Relaxed surfaces of Zn2GeSiN4 (P21)

Miller indices refer to the conventional cell with roughly a = 5.4 Å, b = 5.2 Å, c = 6.4 Å, beta = 90.2°. A slab's termination, or an adsorbate's site, needn't be the most stable one. Unless it was free, the lattice is the bulk crystal's, which may come from another functional.

A (001) slab (4 Ge, 16 N, 4 Si and 8 Zn atoms), relaxed in r2SCAN:
32
Lattice="5.0975 0 0 0 5.3425 0 0 0 25.2019" pbc="T T F"
N 0.668 2.972 6.86
Zn 5.013 4.705 7.228
Ge 2.342 3.201 7.286
N 3.092 4.841 7.256
N 3.096 2.052 8.51
Si 2.57 0.388 8.648
Zn 0.011 2.15 8.553
N 0.822 0.3 8.823
N 3.369 5.048 10.06
Zn 2.567 3.156 10.22
Si 0.024 4.938 10.211
N 0.531 3.263 10.297
N 0.53 0.474 11.642
Zn 2.569 0.415 11.796
Ge 0.009 2.255 11.766
N 3.259 2.323 11.894
N 0.71 2.991 13.308
Ge 2.558 3.06 13.435
Zn 0.02 4.899 13.406
N 3.078 4.841 13.56
N 3.079 2.052 14.905
Si 2.573 0.377 14.991
Zn 0.018 2.159 14.982
N 0.82 0.267 15.142
N 3.371 5.015 16.379
Zn 2.559 3.165 16.649
Si 0.022 4.927 16.554
N 0.547 3.263 16.692
N 0.543 0.474 17.946
Ge 4.891 2.114 17.916
Zn 2.464 0.61 17.974
N 3.217 2.343 18.342

A (100) slab (4 Ge, 16 N, 4 Si and 8 Zn atoms), relaxed in r2SCAN with the first 16 atoms held:
32
Lattice="5.0975 0 0 0 6.3419 0 0 0 23.0469" pbc="T T F"
N 3.061 0.895 9.521
Zn 5.092 0.778 9.65
Ge 5.081 4.003 9.724
N 3.234 3.892 9.786
Ge 2.532 2.363 10.531
N 0.685 2.473 10.469
Zn 2.543 5.587 10.605
N 0.513 5.47 10.734
N 3.053 2.23 12.312
Zn 5.096 2.381 12.378
Si 0.004 5.594 12.402
N 3.351 5.752 12.492
N 0.802 0.637 13.105
Si 2.553 0.795 13.195
Zn 2.547 4.007 13.219
N 0.505 4.159 13.285
N 3.099 2.269 6.967
Zn 4.976 2.378 7.146
N 3.39 5.745 7.213
Si 5.017 5.645 7.401
N 0.854 0.678 7.662
Zn 2.593 3.966 7.728
Si 2.629 0.874 7.767
N 0.562 4.157 7.912
N 3.091 0.927 14.879
Zn 5.094 0.776 15.123
N 3.274 3.972 15.199
Ge 0.038 4.124 15.163
Ge 2.414 2.455 15.573
N 0.684 2.505 15.78
Zn 2.372 5.624 15.812
N 0.511 5.551 16.118

A (101) slab (6 Ge, 24 N, 6 Si and 12 Zn atoms), relaxed in r2SCAN with the first 16 atoms held:
48
Lattice="5.0975 0 0 0 8.3102 0 0 0 25.5606" pbc="T T F"
Zn 2.543 6.304 11.047
N 0.513 6.297 11.221
Ge 5.081 4.524 11.391
N 3.234 4.479 11.509
Si 2.553 0.846 12.035
N 0.802 0.667 12.067
Si 0.004 7.465 12.42
N 3.351 7.644 12.387
N 0.685 3.831 12.945
Ge 2.532 3.786 13.063
N 3.061 2.013 13.233
Zn 5.092 2.006 13.407
N 0.505 6.933 14.018
Zn 2.547 6.774 14.065
N 3.053 4.83 14.513
Zn 5.096 4.988 14.466
N 0.555 2.872 7.115
Zn 2.458 2.787 7.166
Ge 5.074 1.135 7.297
N 3.269 1.07 7.408
N 0.839 5.513 8.077
N 3.394 4.201 8.224
Si 0.048 4.001 8.297
Si 2.459 5.586 8.327
N 0.703 0.376 8.841
Ge 2.545 0.354 8.918
N 3.123 6.901 9.121
Zn 0.029 6.883 9.31
N 0.485 3.464 9.929
Zn 2.516 3.257 10.088
N 3.06 1.353 10.41
Zn 0.001 1.521 10.407
Zn 2.547 1.45 15.169
N 0.507 1.464 15.258
Ge 5.072 8 15.48
N 3.224 7.927 15.558
N 0.811 4.144 16.132
Si 2.565 4.329 16.163
Si 0.024 2.622 16.535
N 3.362 2.809 16.477
N 0.688 7.308 17.062
Zn 5.004 5.52 17.249
Ge 2.558 7.249 17.221
N 3.084 5.496 17.293
Zn 2.449 1.796 18.032
N 0.57 2.088 18.05
Zn 4.942 0.367 18.381
N 3.086 0.046 18.552

A (102) slab (8 Ge, 32 N, 8 Si and 16 Zn atoms), relaxed in r2SCAN:
64
Lattice="5.0975 0 0 0 12.4493 0 0 0 23.262" pbc="T T F"
N 0.637 7.105 6.857
N 0.535 10.429 6.905
N 0.547 1.028 7.283
Zn 2.452 0.979 7.347
N 0.834 3.837 7.291
Zn 2.379 10.253 7.264
Ge 2.284 7.107 7.353
Si 2.446 4 7.51
Zn 5.037 8.764 7.633
N 3.114 5.516 7.796
Zn 5.094 5.562 7.842
N 3.393 2.667 7.882
Ge 0.036 11.821 7.907
Si 0.053 2.475 7.996
N 3.092 8.553 8.114
N 3.274 11.841 8.107
N 0.497 2.531 9.718
N 0.713 11.722 9.691
Si 2.583 8.606 9.837
Ge 2.552 11.694 9.828
Zn 2.522 2.363 9.902
Zn 2.543 5.618 9.944
N 0.863 8.428 9.907
N 0.531 5.621 9.956
N 3.397 7.281 10.631
N 3.116 10.09 10.561
Zn 0.023 0.806 10.736
Ge 5.092 4.012 10.699
Si 0.053 7.139 10.698
Zn 0.051 10.122 10.675
N 3.238 3.992 10.844
N 3.085 0.71 10.858
N 0.69 3.86 12.418
N 0.536 7.142 12.404
Zn 2.572 7.046 12.525
N 0.849 0.571 12.631
Si 2.602 0.713 12.564
Ge 2.544 3.84 12.563
Zn 2.6 10.179 12.587
N 0.567 10.212 12.701
N 3.08 2.231 13.306
Zn 5.092 2.234 13.318
Zn 5.071 5.489 13.36
Ge 0.003 8.607 13.434
Si 0.034 11.696 13.425
N 3.411 11.873 13.354
N 3.046 5.321 13.544
N 3.262 8.58 13.571
N 0.543 11.748 15.148
N 0.725 8.461 15.155
Si 2.602 5.377 15.266
Zn 2.545 2.29 15.42
N 0.844 5.185 15.379
Ge 2.585 8.481 15.355
N 0.565 2.336 15.466
Zn 2.488 11.538 15.628
Si 4.995 3.852 15.752
Ge 4.833 0.745 15.909
Zn 5.001 6.873 15.915
N 3.383 4.015 15.971
N 3.096 6.824 15.979
Zn 4.928 10.049 15.997
N 3.186 0.747 16.405
N 3.084 9.873 16.357

A (10-1) slab (6 Ge, 24 N, 6 Si and 12 Zn atoms), relaxed in r2SCAN with the first 16 atoms held:
48
Lattice="5.0975 0 0 0 8.2744 0 0 0 25.5085" pbc="T T F"
N 0.513 2.061 11.088
Zn 2.543 2.233 11.065
Zn 5.092 4.021 11.325
N 3.061 4.194 11.302
Zn 2.547 7.614 12.041
N 0.505 7.687 12.189
Si 0.004 1.078 12.442
N 3.351 1.141 12.613
Ge 2.532 4.662 13.021
N 0.685 4.786 13.045
N 3.234 6.311 13.44
Ge 5.081 6.435 13.464
N 0.802 1.682 13.872
Si 2.553 1.745 14.043
N 3.053 3.41 14.295
Zn 5.096 3.483 14.444
N 0.556 5.511 7.038
Zn 2.418 5.832 7.08
N 3.093 7.618 7.201
Zn 4.952 7.263 7.34
N 0.532 2.894 8.149
Zn 2.452 2.898 8.221
Si 0.033 4.53 8.332
N 3.364 4.622 8.53
Ge 2.545 8.107 8.848
N 0.687 8.235 8.916
N 3.24 1.483 9.338
Ge 5.088 1.615 9.308
N 0.801 5.144 9.833
Si 2.552 5.231 9.969
N 3.05 6.886 10.241
Zn 5.094 6.944 10.315
Zn 2.527 7.138 15.063
N 0.507 6.921 15.197
Zn 5.09 0.632 15.413
N 3.051 0.782 15.439
Zn 2.555 4.142 16.143
N 0.533 4.251 16.263
Si 0.039 5.889 16.524
N 3.389 5.924 16.712
Ge 2.562 1.308 17.195
N 0.709 1.386 17.229
N 3.259 2.926 17.537
Ge 5.057 3.06 17.6
Si 2.474 6.807 17.8
N 0.844 6.532 17.924
Zn 5.019 8.211 18.278
N 3.101 8.24 18.38

A (10-2) slab (8 Ge, 32 N, 8 Si and 16 Zn atoms), relaxed in r2SCAN:
64
Lattice="5.0975 0 0 0 12.4015 0 0 0 23.5008" pbc="T T F"
N 0.776 4.642 7.013
N 0.54 1.283 7.153
N 0.675 7.846 7.202
Zn 2.398 1.497 7.388
N 0.528 10.877 7.405
Si 2.311 4.639 7.506
Ge 2.395 7.705 7.455
Zn 2.439 10.897 7.49
Zn 5.089 3.012 7.754
N 3.108 6.116 7.911
Zn 5.088 6.128 7.956
N 3.261 9.164 8.026
N 3.109 3.262 8.097
Ge 0.02 9.306 8.094
Si 0.054 12.395 8.105
N 3.381 12.384 8.354
N 0.83 0.033 9.736
Si 2.571 0.057 9.92
Ge 2.554 3.109 9.916
N 0.723 3.244 9.92
N 0.518 9.127 9.916
Zn 2.542 9.331 10.021
Zn 2.54 6.231 10.067
N 0.523 6.276 10.075
N 3.099 1.531 10.697
Zn 0.042 1.566 10.792
Ge 0.03 4.649 10.844
N 3.275 4.552 10.809
Zn 0.032 10.923 10.786
Si 0.024 7.754 10.859
N 3.096 11.069 10.853
N 3.366 7.772 11.069
N 0.817 7.849 12.431
N 0.547 4.552 12.648
Si 2.573 7.866 12.641
Zn 2.591 1.653 12.709
Zn 2.581 4.698 12.715
Ge 2.578 10.972 12.657
N 0.726 11.069 12.692
N 0.55 1.688 12.804
N 3.072 9.345 13.426
Zn 5.089 9.389 13.434
Zn 5.091 6.289 13.479
Ge 0.005 0.111 13.584
Si 0.022 3.162 13.581
N 3.067 6.493 13.585
N 3.272 12.377 13.581
N 3.379 3.186 13.765
N 0.832 3.236 15.146
Si 2.602 3.225 15.396
Ge 2.569 6.315 15.407
N 0.561 12.359 15.404
N 0.712 6.457 15.474
Zn 2.54 9.493 15.545
N 0.559 9.505 15.589
Zn 2.54 0.207 15.747
Zn 4.988 4.724 16.011
Ge 4.943 7.916 16.046
Si 4.86 10.981 15.995
Zn 4.947 1.722 16.112
N 3.077 4.744 16.096
N 3.089 1.936 16.347
N 3.224 7.775 16.299
N 3.325 10.979 16.487

A (302) slab (14 Ge, 56 N, 14 Si and 28 Zn atoms), relaxed in r2SCAN with the first 48 atoms held:
112
Lattice="5.0975 0 0 0 21.8617 0 0 0 26.3696" pbc="T T F"
N 3.061 7.323 11.481
N 0.685 9.163 11.537
Zn 2.547 3.681 11.636
N 0.505 3.846 11.619
Ge 2.532 9.097 11.645
N 0.802 14.382 11.634
Si 2.553 14.564 11.635
N 3.053 1.687 11.714
Zn 5.096 1.852 11.697
Zn 5.092 7.284 11.65
Si 0.004 12.831 11.698
N 3.351 13.013 11.699
Ge 5.081 18.298 11.689
Zn 2.543 20.111 11.683
N 3.234 18.232 11.797
N 0.513 20.072 11.853
N 3.061 15.487 13.03
N 0.685 17.327 13.087
N 0.802 0.685 13.184
Si 2.553 0.867 13.185
Ge 5.081 4.601 13.239
Zn 2.543 6.413 13.233
Zn 5.096 10.016 13.247
Zn 2.547 11.846 13.186
N 0.505 12.01 13.169
Zn 5.092 15.448 13.2
Ge 2.532 17.261 13.194
Si 0.004 20.995 13.248
N 3.351 21.177 13.249
N 3.234 4.534 13.347
N 3.053 9.851 13.264
N 0.513 6.375 13.403
N 3.061 1.79 14.58
N 0.685 3.63 14.636
Ge 2.532 3.564 14.744
N 0.802 8.849 14.734
Si 2.553 9.031 14.735
Zn 2.547 20.01 14.736
N 0.505 20.175 14.719
Zn 5.092 1.751 14.75
Si 0.004 7.298 14.798
N 3.351 7.48 14.799
Ge 5.081 12.765 14.789
Zn 2.543 14.578 14.783
N 3.053 18.016 14.814
Zn 5.096 18.181 14.797
N 3.234 12.699 14.897
N 0.513 14.539 14.953
N 0.537 1.175 6.973
Zn 2.383 0.789 7.1
N 3.104 20.888 7.078
Zn 4.956 21.252 7.121
Ge 0.006 2 8.489
N 0.526 9.343 8.534
N 0.828 19.884 8.459
Si 2.595 20.072 8.458
N 3.11 7.211 8.638
N 3.237 1.903 8.65
Zn 4.987 7.519 8.738
Zn 2.378 8.963 8.651
N 3.365 18.528 8.691
N 0.534 3.729 8.767
Zn 2.455 3.694 8.801
Si 4.996 18.566 8.891
N 3.038 20.996 9.949
N 0.675 1.019 10.004
Si 2.565 6.408 10.025
Zn 2.567 17.209 9.966
Ge 2.524 0.925 10.067
Si 0.013 4.663 10.093
N 0.807 6.216 10.081
Ge 0.007 10.164 10.054
N 0.537 17.503 10.068
Zn 5.066 21.058 10.104
N 3.355 4.837 10.164
N 3.239 10.082 10.226
N 3.052 15.367 10.227
Zn 2.442 11.859 10.332
Zn 4.937 15.556 10.298
N 0.525 11.905 10.362
Ge 2.393 11.609 16.022
Si 4.971 15.655 16.023
Zn 5.058 4.581 16.247
Zn 2.523 6.33 16.23
N 3.079 9.947 16.174
N 0.659 11.801 16.2
Zn 2.582 0.819 16.338
N 0.487 6.494 16.313
N 3.353 15.655 16.288
Si 2.59 17.209 16.337
N 3.025 4.337 16.389
Zn 5.093 9.92 16.42
N 0.83 16.985 16.374
Ge 5.091 20.867 16.382
N 0.578 0.796 16.518
N 3.254 20.843 16.463
Si 5.014 1.922 17.549
N 3.095 18.088 17.704
Zn 4.992 18.198 17.703
N 0.735 19.905 17.725
N 3.395 1.96 17.819
Zn 2.365 8.97 17.786
N 0.845 3.27 17.931
Si 2.593 3.461 17.864
Ge 2.55 19.859 17.934
Ge 0.025 7.372 17.974
N 3.264 7.237 18.077
N 0.504 9.08 18.094
Ge 2.431 6.043 19.108
N 3.098 4.392 19.242
Zn 5.009 4.493 19.175
N 0.697 6.239 19.317

A (101) slab (12 Ge, 48 N, 12 Si and 24 Zn atoms), relaxed in r2SCAN:
96
Lattice="5.0975 0 0 0 16.6205 0 0 0 26.6671" pbc="T T F"
N 0.544 16.609 6.913
Zn 2.374 16.187 7.119
N 3.109 14.451 7.45
Zn 4.953 14.89 7.449
N 0.544 2.82 8.244
N 0.566 11.194 8.24
Ge 0.033 1.032 8.279
Zn 2.449 2.713 8.282
Zn 2.493 11.2 8.259
N 3.271 0.99 8.482
N 3.243 9.371 8.507
Ge 4.986 9.621 8.666
Si 2.593 14.03 8.986
N 0.838 13.844 9.095
N 0.828 5.487 9.196
Si 0.048 3.946 9.395
N 3.387 4.17 9.358
Si 0.029 12.386 9.427
N 3.378 12.487 9.437
Si 2.446 5.545 9.457
N 0.697 8.646 9.944
Ge 2.549 0.295 10.048
N 0.706 0.389 9.958
Ge 2.543 8.643 10.045
N 3.092 6.881 10.263
N 3.082 15.154 10.285
Zn 0 6.829 10.399
Zn 0.018 15.197 10.402
N 0.492 3.463 11.05
Zn 2.553 11.678 11.107
N 0.511 11.788 11.05
Zn 2.517 3.218 11.17
N 3.074 1.348 11.529
Zn 0.012 1.482 11.456
N 3.052 9.663 11.522
Zn 5.095 9.884 11.526
Zn 2.554 14.636 12.142
Zn 2.527 6.302 12.238
N 0.506 6.302 12.332
N 0.525 14.607 12.341
Ge 5.08 4.502 12.485
Ge 5.084 12.857 12.493
N 3.226 4.482 12.6
N 3.238 12.784 12.627
Si 2.566 0.834 13.134
Si 2.553 9.161 13.132
N 0.819 0.668 13.17
N 0.801 8.971 13.157
Si 0.004 7.459 13.535
N 3.349 7.649 13.51
Si 0.018 15.787 13.533
N 3.367 15.953 13.497
N 0.689 3.836 14.041
N 0.678 12.138 14.067
Ge 2.536 3.764 14.174
Ge 2.531 12.118 14.183
N 3.074 2.013 14.326
N 3.055 10.318 14.335
Zn 5.076 10.318 14.429
Zn 0.005 1.985 14.525
Zn 2.546 6.736 15.141
N 0.504 6.957 15.145
N 0.525 15.273 15.138
Zn 2.561 15.138 15.211
Zn 5.066 13.402 15.497
N 3.06 4.832 15.617
Zn 0.005 4.943 15.56
N 3.041 13.158 15.617
Zn 2.567 1.423 16.265
Zn 2.548 9.791 16.268
N 0.533 1.467 16.382
N 0.543 9.739 16.404
Ge 5.092 7.978 16.622
Ge 0 16.325 16.619
N 3.246 7.974 16.723
N 3.255 16.231 16.709
N 0.83 4.133 17.23
Si 2.578 4.235 17.24
Si 4.995 11.075 17.21
N 0.838 12.451 17.309
Si 2.596 12.675 17.272
N 3.376 11.134 17.471
N 3.387 2.776 17.572
Si 0.045 2.59 17.681
Ge 2.437 6.999 18.001
N 0.695 7.249 18.16
N 0.723 15.63 18.185
N 3.115 5.426 18.427
Zn 5.041 5.42 18.408
N 3.092 13.8 18.423
Zn 4.997 13.908 18.385
Ge 2.582 15.589 18.388
Zn 2.404 1.731 19.218
N 0.56 2.17 19.217
Zn 4.923 0.433 19.548
N 3.092 0.011 19.754

A (10-1) slab (12 Ge, 48 N, 12 Si and 24 Zn atoms), relaxed in r2SCAN:
96
Lattice="5.0975 0 0 0 16.5488 0 0 0 26.4846" pbc="T T F"
N 0.545 5.437 6.926
Zn 2.363 5.9 6.984
N 3.108 7.661 7.128
Zn 4.94 7.184 7.249
N 0.537 2.865 8.094
N 0.56 11.147 8.129
Zn 2.444 2.972 8.156
Zn 2.486 11.122 8.176
Si 0.054 4.538 8.259
N 3.397 4.61 8.52
N 3.382 12.85 8.573
Si 5.013 12.567 8.687
Ge 2.576 8.059 8.788
N 0.721 8.19 8.886
N 0.676 16.481 8.952
Ge 2.407 16.467 9.223
N 3.259 1.48 9.255
Ge 0.02 1.632 9.275
N 3.26 9.74 9.308
Ge 0.006 9.784 9.302
N 0.834 5.114 9.791
N 0.821 13.463 9.791
Si 2.581 5.221 9.941
Si 2.567 13.473 9.962
N 3.08 6.878 10.208
N 3.073 15.125 10.239
Zn 0.029 6.903 10.301
Zn 5.085 15.237 10.333
N 0.514 2.041 11.061
Zn 2.537 2.302 11.086
N 0.516 10.316 11.065
Zn 2.551 10.437 11.054
Zn 0.027 4.05 11.289
N 3.091 4.205 11.302
N 3.051 12.472 11.308
Zn 5.073 12.217 11.396
Zn 2.563 7.59 12.013
Zn 2.528 15.921 12.122
N 0.521 7.684 12.186
N 0.499 15.96 12.188
Si 0.01 1.099 12.428
Si 0.013 9.325 12.43
N 3.352 1.147 12.606
N 3.362 9.424 12.619
Ge 2.553 4.673 13.026
N 0.705 4.776 13.046
Ge 2.523 12.926 13.026
N 0.678 13.069 13.04
N 3.254 6.321 13.439
N 3.226 14.577 13.444
Ge 0.004 6.424 13.459
Ge 5.072 14.72 13.458
N 0.813 1.673 13.866
N 0.803 9.95 13.879
Si 2.562 1.772 14.054
Si 2.559 9.998 14.057
N 3.07 3.413 14.298
N 3.048 11.685 14.296
Zn 5.077 11.725 14.362
Zn 0.014 3.507 14.472
Zn 2.524 15.429 15.088
N 0.543 6.892 15.183
Zn 2.575 7.047 15.196
N 0.502 15.174 15.177
Zn 0.003 0.66 15.431
N 3.064 0.781 15.419
Zn 5.086 8.795 15.398
N 3.063 9.056 15.423
Zn 2.577 4.194 16.184
Zn 2.536 12.409 16.151
N 0.524 12.52 16.246
N 0.531 4.219 16.276
Si 0.032 5.876 16.544
Si 0.018 14.173 16.523
N 3.383 5.983 16.694
N 3.37 14.183 16.694
Ge 2.555 1.313 17.183
N 0.712 1.357 17.176
Ge 2.569 9.465 17.21
N 0.711 9.617 17.229
Ge 4.955 11.179 17.262
N 3.224 11.165 17.533
N 3.27 2.907 17.599
Ge 0.027 3.038 17.697
Si 2.464 15.079 17.798
N 0.833 14.795 17.911
N 0.848 6.487 17.965
Si 2.602 6.559 18.226
Zn 4.992 8.125 18.329
Zn 5.035 16.524 18.309
N 3.085 8.232 18.391
N 3.109 16.499 18.355
Zn 2.391 3.913 19.235
N 0.56 3.436 19.356
Zn 4.912 5.197 19.5
N 3.094 5.66 19.558
